Relaxed surfaces of Sc8ZrN6 (R-3)

Miller indices refer to the conventional cell with roughly a = 5.5 Å, c = 23.3 Å. A slab's termination, or an adsorbate's site, needn't be the most stable one. Unless it was free, the lattice is the bulk crystal's, which may come from another functional.

A (0001) slab (12 N, 16 Sc and 2 Zr atoms), relaxed in LDA:
30
Lattice="5.4844 0 0 -2.7422 4.7497 0 0 0 27.6851" pbc="T T F"
Sc 3.642 0 7.514
Sc 0.921 1.595 7.514
Sc -1.821 3.154 7.514
N 1.836 0 8.628
N -0.918 1.59 8.628
N 1.824 3.16 8.628
Zr 0 0 9.945
Sc 2.742 1.583 9.953
Sc 0 3.166 9.952
N 3.651 0 11.29
N 0.917 1.588 11.29
N -1.826 3.162 11.29
Sc -0.919 1.593 12.402
Sc 1.822 3.157 12.402
Sc -0.903 4.749 12.402
Sc 3.662 0.009 15.283
Sc 0.919 1.573 15.283
Sc 3.645 3.167 15.283
N 1.826 0.005 16.396
N 4.568 1.579 16.396
N 1.833 3.166 16.396
Sc 0 0 17.733
Sc 2.742 1.583 17.732
Zr 0 3.166 17.74
N 3.66 0.007 19.058
N 0.918 1.576 19.058
N 3.649 3.167 19.058
Sc 1.821 0.012 20.171
Sc 4.563 1.571 20.171
Sc 1.842 3.166 20.171

A (2-1-16) slab (30 N, 40 Sc and 5 Zr atoms), relaxed in LDA:
75
Lattice="9.4993 0 0 3.1664 9.5217 0 0 0 24.1532" pbc="T T F"
Sc 4.746 8.176 7.545
Sc 7.919 8.178 7.546
N 3.166 0.005 7.637
N 6.33 0.017 7.606
N 9.502 0.016 7.607
N 3.168 3.21 7.607
N 6.335 3.207 7.618
N 9.497 3.207 7.618
Sc 11.082 8.159 7.566
Sc 1.578 1.638 7.719
Sc 4.755 1.641 7.718
Zr 7.916 1.638 7.741
Sc 1.577 4.599 7.665
Sc 4.757 4.6 7.666
Sc 7.916 4.625 7.693
Sc 3.168 0.117 9.8
Sc 6.319 0.118 9.814
Sc 9.512 0.119 9.815
N 7.916 1.608 9.849
N 4.753 4.807 9.806
N 7.916 4.807 9.805
N 11.08 4.808 9.805
N 1.58 1.593 9.856
N 4.753 1.594 9.857
Zr 3.166 3.188 9.867
Sc 6.328 3.195 9.87
Sc 9.505 3.196 9.869
Sc 6.322 6.239 9.877
Sc 9.51 6.241 9.877
Sc 3.167 6.251 9.891
Sc 1.57 1.728 12.015
Sc 4.761 1.726 12.018
Sc 7.917 1.718 11.992
N 3.167 6.393 12.02
N 6.328 6.396 12.031
N 9.503 6.398 12.03
N 3.166 3.173 12.133
N 6.329 3.168 12.123
N 9.504 3.17 12.122
Sc 4.75 4.783 12.077
Zr 7.916 4.783 12.077
Sc 11.082 4.783 12.076
Sc 4.763 7.839 12.138
Sc 11.071 7.84 12.136
Sc 7.915 7.848 12.162
Sc 3.165 3.315 14.263
Sc 6.323 3.325 14.276
Sc 9.51 3.327 14.276
N 4.752 4.758 14.348
N 7.916 4.76 14.348
N 11.079 4.759 14.348
Zr 3.166 6.378 14.286
Sc 6.328 6.371 14.284
Sc 9.504 6.372 14.283
N 4.752 7.973 14.298
N 7.916 7.958 14.304
N 11.079 7.973 14.297
Sc 6.321 9.448 14.339
Sc 9.513 9.448 14.339
Sc 3.165 9.45 14.353
Sc 4.755 7.928 16.434
Zr 7.916 7.929 16.412
Sc 11.077 7.926 16.435
N 3.164 0.028 16.546
N 6.336 0.027 16.547
N 9.5 0.04 16.516
Sc 7.916 4.942 16.46
Sc 4.756 4.968 16.488
Sc 11.076 4.966 16.487
N 3.165 6.357 16.547
N 6.335 6.359 16.535
N 9.498 6.359 16.535
Sc 1.587 1.391 16.608
Sc 4.75 1.407 16.587
Sc 7.914 1.389 16.607

A (2-1-13) slab (24 N, 32 Sc and 4 Zr atoms), relaxed in LDA:
60
Lattice="8.403 0 0 1.7898 9.3292 0 0 0 24.6033" pbc="T T F"
Sc 4.532 3.963 7.55
Sc 3.902 0.864 7.572
Sc 5.129 7.08 7.554
N 5.472 2.179 7.963
N 6.045 5.289 7.991
N 6.662 8.39 7.964
Sc 7.236 3.44 8.544
Sc 7.834 6.565 8.544
Zr 6.626 0.341 8.567
N 8.416 1.61 8.884
N 9.013 4.719 8.878
N 9.607 7.829 8.884
Sc 1.629 2.908 9.244
Sc 2.224 6.027 9.242
Sc 2.835 9.127 9.274
Sc 4.903 2.291 10.117
Sc 5.501 5.392 10.106
Sc 6.097 8.497 10.119
N 6.015 0.459 10.591
N 6.588 3.569 10.59
N 7.187 6.685 10.59
Sc 7.811 1.73 11.031
Zr 8.4 4.837 11.028
Sc 9.003 7.94 11.031
N 1.25 2.986 11.412
N 1.845 6.093 11.411
N 2.449 9.203 11.409
Sc 2.274 1.19 11.901
Sc 2.871 4.287 11.926
Sc 3.461 7.381 11.902
Sc 5.532 0.55 12.677
Sc 6.129 3.646 12.703
Sc 6.731 6.785 12.701
N 7.153 1.85 13.191
N 7.744 4.963 13.195
N 8.348 8.072 13.192
Sc 8.995 3.106 13.573
Sc 9.592 6.225 13.572
Zr 1.793 9.328 13.575
N 1.815 1.268 14.013
N 2.388 4.378 14.013
N 3.006 7.481 14.013
Sc 3.5 2.546 14.487
Sc 4.096 5.668 14.484
Sc 4.692 8.774 14.498
Sc 7.357 5.039 15.329
Sc 6.774 1.929 15.36
Sc 7.968 8.138 15.361
N 7.793 0.117 15.725
N 8.39 3.227 15.719
N 8.989 6.337 15.719
Zr 1.777 4.495 16.036
Sc 1.167 1.396 16.059
Sc 2.359 7.6 16.059
N 2.931 2.657 16.64
N 3.53 5.775 16.639
N 4.148 8.877 16.613
Sc 4.501 3.972 17.031
Sc 5.063 7.086 17.05
Sc 3.871 0.873 17.053

A (3-2-15) slab (42 N, 56 Sc and 7 Zr atoms), relaxed in LDA:
105
Lattice="8.403 0 0 1.7898 14.3997 0 0 0 26.6707" pbc="T T F"
Sc 4.026 1.839 7.449
N 5.057 0.162 7.685
Sc 8.042 12.728 7.842
N 9.248 10.845 7.905
Sc 1.786 9.08 7.974
Sc 4.499 4.985 8.08
N 5.465 3.153 8.185
Zr 6.71 1.29 8.48
N 9.7 13.819 8.458
Sc 2.375 12.002 8.602
Sc 5.004 8.038 8.686
N 5.99 6.198 8.803
N 8.455 2.465 9.029
Sc 7.224 4.3 9.008
Sc 1.11 0.632 9.149
Sc 5.53 11.069 9.265
N 6.536 9.236 9.356
Sc 7.757 7.326 9.528
Sc 1.644 3.656 9.608
N 8.978 5.473 9.551
Sc 6.134 14.169 9.645
N 7.203 12.329 9.766
N 1.205 8.524 9.932
Zr 8.405 10.443 9.935
Sc 2.213 6.652 10.114
Sc 4.898 2.876 10.326
N 6.017 0.999 10.446
N 1.854 11.624 10.628
Sc 9.03 13.509 10.581
Sc 2.879 9.723 10.745
Sc 5.478 5.912 10.902
N 6.57 4.051 11.034
N 0.665 0.29 11.202
Sc 7.816 2.182 11.165
Sc 3.487 12.813 11.34
Sc 6.132 8.985 11.462
N 7.178 7.113 11.583
Zr 8.388 5.218 11.7
N 1.24 3.334 11.763
Sc 2.278 1.488 11.933
Sc 6.731 12.052 11.933
N 7.796 10.168 12.114
Sc 9.002 8.279 12.192
N 1.828 6.387 12.28
Sc 5.513 0.701 12.504
Sc 2.85 4.515 12.486
Sc 9.605 11.332 12.742
N 8.364 13.223 12.679
N 2.435 9.444 12.813
Sc 3.451 7.555 12.982
Sc 6.11 3.752 13.121
Zr 0 0 13.335
N 7.156 1.895 13.263
N 3.037 12.505 13.408
Sc 4.082 10.647 13.55
Sc 6.741 6.844 13.689
Sc 0.587 3.068 13.928
N 7.758 4.956 13.857
N 1.829 1.177 13.991
Sc 7.343 9.884 14.184
Sc 4.679 13.699 14.166
N 8.365 8.012 14.39
Sc 1.19 6.121 14.479
N 2.397 4.231 14.557
Sc 3.462 2.348 14.737
Sc 7.915 12.911 14.738
N 8.953 11.066 14.908
Zr 1.805 9.182 14.971
N 3.014 7.286 15.087
Sc 4.061 5.415 15.209
Sc 6.706 1.587 15.331
Sc 2.377 12.218 15.506
N 9.528 14.109 15.468
N 3.623 10.349 15.637
Sc 4.715 8.488 15.768
Sc 7.314 4.677 15.926
N 8.339 2.776 16.043
Sc 1.162 0.89 16.09
N 4.176 13.401 16.225
Sc 5.295 11.524 16.344
Sc 7.98 7.748 16.557
Zr 1.788 3.957 16.736
N 8.987 5.876 16.739
N 2.989 2.071 16.904
Sc 4.058 0.231 17.026
Sc 2.436 7.073 17.143
N 1.215 8.927 17.12
Sc 8.549 10.744 17.063
N 3.657 5.164 17.315
Sc 4.663 3.33 17.405
Sc 9.083 13.767 17.521
N 1.738 11.935 17.642
Sc 2.969 10.1 17.663
N 4.202 8.202 17.867
Sc 5.189 6.361 17.985
Sc 7.818 2.398 18.069
N 0.493 0.581 18.213
Zr 3.483 13.11 18.19
N 4.728 11.247 18.486
Sc 5.694 9.414 18.591
Sc 8.407 5.319 18.696
Sc 2.151 1.671 18.828
N 0.945 3.555 18.766
N 5.136 14.238 18.986
Sc 6.167 12.561 19.222

A (3-2-15) slab (42 N, 56 Sc and 7 Zr atoms), relaxed in LDA with the first 37 atoms held:
105
Lattice="8.403 0 0 1.7898 14.3997 0 0 0 26.6347" pbc="T T F"
Sc 2.27 11.915 11.317
Sc 4.944 8.1 11.412
Sc 7.211 4.326 11.642
N 5.981 6.219 11.565
N 8.441 2.436 11.727
Sc 1.081 0.561 11.892
Sc 5.532 11.151 11.951
N 6.575 9.275 12.117
Sc 7.806 7.385 12.202
N 9.035 5.492 12.279
Sc 1.67 3.612 12.432
Sc 6.133 14.196 12.527
N 7.173 12.342 12.676
N 1.23 8.546 12.844
Zr 8.403 10.444 12.76
Sc 2.27 6.693 12.993
Sc 4.944 2.878 13.088
N 5.981 0.997 13.241
Sc 9 13.503 13.318
N 1.828 11.613 13.403
Sc 5.532 5.928 13.627
Sc 2.871 9.738 13.568
N 6.575 4.053 13.792
Sc 7.806 2.163 13.877
N 0.632 0.27 13.955
Sc 3.459 12.789 14.108
Sc 6.133 8.974 14.203
Zr 8.403 5.222 14.435
N 7.173 7.12 14.352
N 1.23 3.324 14.519
Sc 2.27 1.47 14.668
Sc 6.733 12.055 14.763
N 7.771 10.174 14.916
Sc 9 8.281 14.994
N 1.828 6.391 15.079
Sc 2.871 4.516 15.244
Sc 5.532 0.706 15.303
Sc 2.842 0.926 7.435
N 5.659 13.65 7.69
N 8.023 9.963 7.895
Zr 6.816 11.813 7.857
Sc 8.904 8.165 7.972
Sc 3.294 4.081 8.055
N 4.241 2.244 8.186
Sc 5.505 0.388 8.443
N 8.466 12.887 8.44
Sc 9.584 11.057 8.618
N 4.806 5.294 8.74
Sc 3.775 7.141 8.661
N 7.249 1.548 8.979
Sc 6.022 3.403 8.972
Sc 10.078 14.119 9.082
Sc 4.351 10.162 9.245
N 5.33 8.333 9.319
N 7.778 4.57 9.524
Zr 6.551 6.417 9.494
Sc 0.438 2.757 9.57
Sc 4.939 13.306 9.671
N 6.018 11.429 9.787
Sc 7.206 9.537 9.944
N 8.422 7.648 9.965
Sc 1.024 5.749 10.133
Sc 3.704 1.959 10.292
N 4.804 0.1 10.447
N 9.051 10.714 10.627
Sc 7.825 12.619 10.574
Sc 1.666 8.807 10.737
Sc 4.282 5.003 10.873
N 5.38 3.156 11
Zr 6.613 1.272 11.117
N 9.654 13.78 11.176
Sc 9.593 11.343 15.514
N 8.344 13.222 15.452
N 2.411 9.456 15.638
Sc 3.521 7.579 15.757
Sc 6.139 3.77 15.9
N 7.162 1.897 16.009
Zr 10.176 14.392 16.068
N 3.001 12.502 16.191
Sc 4.1 10.662 16.337
Sc 6.786 6.855 16.528
Sc 0.591 3.051 16.696
N 7.803 4.959 16.695
N 1.801 1.188 16.857
Sc 7.354 9.863 17.031
Sc 4.647 13.725 16.996
Sc 1.243 6.19 17.139
N 8.422 8.029 17.114
N 2.492 4.268 17.3
Sc 3.446 2.427 17.398
Sc 7.917 12.875 17.549
Zr 1.794 9.208 17.645
N 8.96 11.053 17.642
N 2.997 7.304 17.897
Sc 4.001 5.475 17.996
Sc 6.64 1.525 18.051
Sc 2.291 12.22 18.194
N 9.501 14.099 18.212
N 3.546 10.364 18.481
Sc 4.536 8.522 18.566
N 8.176 2.653 18.726
Sc 7.279 4.427 18.659
Sc 0.967 0.782 18.808
N 3.946 13.355 18.927
Sc 4.944 11.681 19.22

A (3-1-24) slab (36 N, 48 Sc and 6 Zr atoms), relaxed in LDA:
90
Lattice="8.403 0 0 3.5796 14.062 0 0 0 25.5943" pbc="T T F"
Sc 7.646 13.84 7.467
N 5.602 0.986 7.809
Sc 7.369 2.265 8.066
Sc 6.935 10.76 8.097
N 9.168 3.562 8.227
N 8.477 12.114 8.282
Sc 2.29 4.852 8.362
Sc 6.24 7.694 8.668
Zr 10.269 13.41 8.687
N 8.459 0.662 8.78
N 7.81 9.067 8.869
Sc 1.714 1.942 9.011
Sc 9.632 10.41 9.197
Sc 5.56 4.722 9.313
N 3.028 11.688 9.326
N 7.166 6.067 9.468
Sc 4.68 13.015 9.5
Sc 4.961 1.625 9.732
Sc 8.982 7.395 9.736
N 6.61 2.954 9.947
N 2.382 8.687 9.854
Sc 4.03 10.001 10
Zr 8.409 4.273 10.198
N 1.825 5.616 10.281
Sc 7.893 12.608 10.38
Sc 3.433 6.999 10.538
N 9.601 13.957 10.613
Sc 7.834 1.212 10.865
Sc 7.269 9.571 10.924
N 1.248 2.517 11.02
Sc 2.877 3.908 11.218
N 8.97 10.916 11.173
Sc 10.805 12.218 11.412
Sc 6.707 6.48 11.539
N 4.249 13.522 11.561
N 8.371 7.851 11.728
Sc 2.295 0.844 11.832
Zr 10.183 9.177 11.947
Sc 6.142 3.419 12.082
N 3.638 10.472 12.112
N 7.783 4.794 12.332
Sc 5.262 11.827 12.373
Sc 9.59 6.105 12.493
Sc 5.533 0.384 12.65
N 3.029 7.419 12.657
N 7.164 1.751 12.937
Sc 4.659 8.786 12.945
Sc 9.005 3.065 13.101
Sc 8.51 11.405 13.222
N 2.41 4.376 13.262
Sc 4.051 5.752 13.512
N 10.134 12.76 13.482
Zr 3.589 14.055 13.647
Sc 7.898 8.326 13.762
N 1.822 1.319 13.866
N 9.523 9.71 14.034
Sc 3.486 2.69 14.055
Sc 2.967 11.014 14.182
Sc 7.316 5.263 14.377
N 4.802 12.316 14.422
N 8.945 6.654 14.574
Sc 2.359 7.958 14.73
Sc 6.503 13.661 14.67
N 4.172 9.275 14.981
Sc 6.76 2.171 15.057
Sc 5.879 10.624 15.215
N 8.367 3.554 15.314
Zr 1.784 4.898 15.396
N 3.583 6.216 15.647
Sc 9.742 13.231 15.594
N 7.811 0.483 15.74
Sc 1.211 1.776 15.858
Sc 5.232 7.545 15.863
N 3.026 3.104 16.126
Sc 9.092 10.217 16.095
Sc 4.633 4.448 16.281
N 10.745 11.544 16.268
Sc 4.141 12.822 16.397
Sc 8.479 7.228 16.583
N 2.383 0.103 16.725
N 10.137 8.508 16.814
Sc 3.953 1.476 16.927
Zr 3.503 9.822 16.907
Sc 7.903 4.318 17.232
N 5.295 11.118 17.312
N 9.428 5.608 17.367
Sc 2.823 6.905 17.528
Sc 6.838 12.472 17.498
N 4.591 8.184 17.785
Sc 6.126 9.392 18.127

A (01-18) slab (30 N, 40 Sc and 5 Zr atoms), relaxed in LDA:
75
Lattice="5.4844 0 0 0 14.8663 0 0 0 30.7921" pbc="T T F"
Sc 0.62 12.275 7.585
Sc 3.598 10.906 8.35
N 4.447 12.746 8.532
Sc 0.865 9.599 9.146
N 1.774 11.587 9.257
Sc 2.685 13.452 9.644
Sc 3.618 8.243 9.99
N 4.522 10.168 10.131
Zr 5.448 12.233 10.441
Sc 0.888 6.901 10.822
N 0.974 14.145 10.794
N 1.788 8.835 10.935
Sc 2.707 10.866 11.251
N 3.667 13.04 11.506
Sc 4.839 0.093 11.608
Sc 3.651 5.531 11.652
N 4.557 7.482 11.766
Sc 5.459 9.533 12.07
N 0.906 11.586 12.399
Sc 0.896 4.167 12.473
Sc 1.887 13.562 12.515
N 1.813 6.112 12.589
Zr 2.721 8.177 12.888
N 3.643 10.244 13.206
Sc 3.651 2.817 13.343
Sc 4.552 12.188 13.335
N 4.564 4.778 13.413
Sc 5.474 6.82 13.717
N 0.889 8.882 14.033
Sc 0.919 1.485 14.181
Sc 1.807 10.825 14.152
N 1.832 3.428 14.251
Sc 2.738 5.474 14.546
N 3.648 7.522 14.852
Sc 3.68 0.164 14.98
Sc 4.558 9.468 14.973
N 4.567 2.089 15.123
Zr 0 4.133 15.396
N 0.917 6.176 15.669
Sc 1.804 8.102 15.812
Sc 0.926 13.663 15.819
N 1.836 0.743 15.941
Sc 2.746 2.792 16.246
N 3.653 4.837 16.541
Sc 4.566 6.78 16.611
Sc 3.678 12.306 16.64
N 4.595 14.25 16.76
Sc 0.01 1.445 17.075
N 0.921 3.487 17.379
Sc 1.833 5.449 17.449
Sc 0.932 10.944 17.457
N 1.842 12.887 17.586
Zr 2.763 0.088 17.904
N 3.672 2.153 18.203
Sc 4.588 4.098 18.319
Sc 3.597 9.569 18.277
N 4.578 11.545 18.393
Sc 0.025 13.599 18.722
N 0.927 0.783 19.026
Sc 1.834 2.734 19.14
Sc 0.645 8.172 19.184
N 1.818 10.092 19.286
Sc 2.778 12.265 19.541
N 3.696 14.296 19.857
Sc 4.597 1.365 19.97
N 4.51 8.986 19.998
Zr 0.037 10.899 20.351
N 0.963 12.963 20.661
Sc 1.866 0.022 20.802
Sc 2.799 9.679 21.148
N 3.71 11.545 21.535
Sc 4.619 13.533 21.646
N 1.038 10.386 22.26
Sc 1.887 12.225 22.442
Sc 4.865 10.857 23.207

A (11-26) slab (30 N, 40 Sc and 5 Zr atoms), relaxed in LDA:
75
Lattice="9.4993 0 0 3.1664 9.5217 0 0 0 29.7997" pbc="T T F"
Sc 11.083 6.496 7.587
Sc 4.748 6.573 7.59
Sc 7.918 6.573 7.59
N 3.173 7.031 8.792
N 6.333 7.011 8.791
N 9.494 7.031 8.792
Sc 3.179 4.993 9.722
Sc 6.333 5.01 9.718
Sc 9.487 4.993 9.722
Sc 4.74 7.538 10.313
Sc 7.926 7.538 10.313
Zr 11.083 7.502 10.313
N 4.747 5.528 11.106
N 7.919 5.528 11.106
N 11.083 5.536 11.128
N 3.166 8.253 11.672
N 6.333 8.262 11.669
N 9.5 8.253 11.673
Sc 1.584 3.609 12.092
Sc 4.736 3.585 12.113
Sc 7.93 3.585 12.112
Sc 3.175 6.196 12.563
Zr 6.333 6.194 12.554
Sc 9.491 6.196 12.563
Sc 4.744 8.887 12.896
Sc 7.922 8.886 12.896
Sc 11.083 8.867 12.93
N 3.171 4.114 13.446
N 6.333 4.106 13.449
N 9.495 4.114 13.446
N 4.75 6.944 14.006
N 7.916 6.944 14.006
N 11.083 6.941 14.01
Sc 3.177 2.196 14.487
Sc 6.332 2.206 14.467
Sc 9.489 2.196 14.488
Sc 4.748 4.828 14.9
Sc 7.918 4.828 14.9
Zr 11.083 4.828 14.9
Sc 6.333 7.45 15.333
Sc 3.177 7.46 15.311
Sc 9.488 7.46 15.312
N 1.583 2.715 15.79
N 4.75 2.712 15.793
N 7.915 2.712 15.793
N 3.171 5.542 16.354
N 6.333 5.55 16.351
N 9.495 5.542 16.354
Sc 1.583 0.788 16.87
Sc 4.744 0.77 16.904
Sc 7.921 0.769 16.904
Sc 3.175 3.46 17.237
Zr 6.333 3.462 17.245
Sc 9.491 3.46 17.237
Sc 11.082 6.047 17.707
Sc 4.736 6.071 17.688
Sc 7.93 6.071 17.687
N 3.166 1.403 18.127
N 6.333 1.394 18.131
N 9.5 1.403 18.128
N 1.583 4.12 18.672
N 4.746 4.128 18.694
N 7.919 4.128 18.694
Sc 4.74 2.118 19.487
Sc 7.926 2.118 19.487
Zr 1.583 2.154 19.486
Sc 6.333 4.646 20.081
Sc 3.179 4.663 20.078
Sc 9.487 4.663 20.078
N 3.172 2.625 21.008
N 6.333 2.645 21.008
N 9.493 2.624 21.008
Sc 4.748 3.083 22.21
Sc 7.918 3.083 22.209
Sc 1.583 3.16 22.213

A (10-17) slab (24 N, 32 Sc and 4 Zr atoms), relaxed in LDA:
60
Lattice="5.4844 0 0 -2.7422 13.5428 0 0 0 29.0339" pbc="T T F"
Sc 4.861 0.147 7.578
Sc 1.885 1.462 8.425
N -1.705 13.16 8.489
N 3.707 0.726 9.287
Sc 4.616 2.721 9.305
Sc 0.055 12.382 9.555
N 0.958 2.089 10.248
Sc 1.855 4.018 10.234
Zr 0.036 0.004 10.429
N 1.771 11.615 10.658
N 3.688 3.368 11.137
Sc -0.892 5.304 11.151
Sc 2.774 1.316 11.324
Sc -2.098 10.751 11.432
N -0.924 12.674 11.439
N 0.918 4.673 12.047
Sc 1.849 6.648 12.074
Sc 0.017 2.597 12.221
N 4.578 0.523 12.423
Sc 0.857 12.086 12.413
N 3.661 5.966 12.971
Sc -0.931 7.908 13.004
Zr 2.749 3.897 13.126
N 1.834 1.809 13.306
Sc -1.807 13.403 13.316
N 0.922 7.247 13.876
Sc 1.839 9.192 13.923
Sc 0.006 5.193 14.05
Sc 3.674 1.173 14.218
N 4.582 3.131 14.211
N 3.645 8.53 14.823
Sc -0.932 10.487 14.816
Sc 2.736 6.468 14.983
Sc 0.903 2.468 15.11
N 1.821 4.413 15.158
N 0.908 9.851 15.728
Sc 1.807 11.8 15.717
Zr -0.007 7.763 15.907
Sc 3.673 3.753 16.03
N -0.919 5.694 16.063
N -1.836 11.137 16.611
Sc -0.857 13.117 16.621
Sc 2.725 9.063 16.813
Sc 0.893 5.013 16.96
N 1.824 6.988 16.987
Sc 4.84 0.909 17.602
N 0.924 12.529 17.595
Sc -0.032 10.344 17.71
Sc 3.634 6.356 17.883
N -0.946 8.293 17.896
N 0.971 0.045 18.376
Zr 2.707 11.657 18.605
Sc 0.887 7.643 18.8
N 1.784 9.572 18.786
Sc -0.055 12.822 19.479
Sc 3.611 8.939 19.729
N -0.965 10.934 19.746
N 1.705 12.044 20.545
Sc 0.858 10.199 20.609
Sc -2.119 11.513 21.456

A (11-23) slab (24 N, 32 Sc and 4 Zr atoms), relaxed in LDA with the first 24 atoms held:
60
Lattice="8.403 0 0 1.7898 9.3292 0 0 0 27.8607" pbc="T T F"
Sc 6.493 0.368 12.602
Sc 4.226 2.413 12.637
Sc 7.093 3.464 12.584
Zr 4.823 5.523 12.637
Sc 7.695 6.595 12.582
Sc 5.421 8.633 12.637
Sc 1.364 1.349 12.673
Sc 1.952 4.451 12.692
Sc 2.554 7.582 12.69
N 4.862 0.679 13.936
N 2.402 2.767 13.918
N 5.455 3.786 13.943
N 2.995 5.874 13.925
N 6.054 6.903 13.942
N 3.593 8.979 13.918
Zr 3.034 1.03 15.224
Sc 5.905 2.102 15.169
Sc 3.631 4.14 15.224
Sc 6.493 5.204 15.188
Sc 4.226 7.25 15.223
Sc 7.093 8.3 15.171
Sc 0.764 3.09 15.276
Sc 1.364 6.185 15.259
Sc 1.952 9.287 15.278
Sc 3.299 0.979 7.709
Sc 3.981 4.071 7.697
Sc 4.579 7.183 7.697
N 4.347 2.395 8.789
N 4.924 5.503 8.792
N 5.539 8.605 8.788
Sc 2.519 2.752 10.081
Sc 3.134 5.847 10.072
Sc 3.708 8.949 10.08
Zr 4.782 0.695 10.195
Sc 5.415 3.788 10.194
Sc 6.015 6.916 10.193
N 3.019 1.033 11.34
N 3.606 4.142 11.323
N 4.204 7.257 11.322
N 6.008 2.07 11.419
N 6.616 5.178 11.418
N 7.202 8.293 11.419
N 1.241 1.375 16.442
N 1.849 4.483 16.442
N 2.445 7.589 16.442
N 4.251 2.411 16.538
N 4.838 5.52 16.521
N 5.443 8.626 16.538
Sc 2.442 2.765 17.667
Zr 3.075 5.859 17.666
Sc 3.632 8.966 17.668
Sc 4.723 0.706 17.789
Sc 5.339 3.801 17.779
Sc 5.938 6.933 17.78
N 2.933 1.05 19.069
N 3.51 4.158 19.072
N 4.108 7.277 19.072
Sc 3.876 2.482 20.163
Sc 4.558 5.574 20.152
Sc 5.068 8.699 20.164
